Relaxed crystal structures

LaAcAl2O6 (P4/mmm), relaxed in HSE06:
{"group": "P4/mmm", "cell": {"a": 3.813, "c": 7.63}, "sites": [["La", "1a", 0, 0, 0], ["Ac", "1b", 0, 0, 0.5], ["Al", "2h", 0.5, 0.5, 0.2455], ["O", "1c", 0.5, 0.5, 0], ["O", "1d", 0.5, 0.5, 0.5], ["O", "4i", 0, 0.5, 0.2451]]}

LaAcAl2O6 (P4/mmm), relaxed in HSE06:
{"group": "P4/mmm", "cell": {"a": 5.395, "c": 3.81}, "sites": [["La", "1a", 0, 0, 0], ["Ac", "1c", 0.5, 0.5, 0], ["Al", "2e", 0, 0.5, 0.5], ["O", "2f", 0, 0.5, 0], ["O", "4k", 0.247, 0.247, 0.5]]}
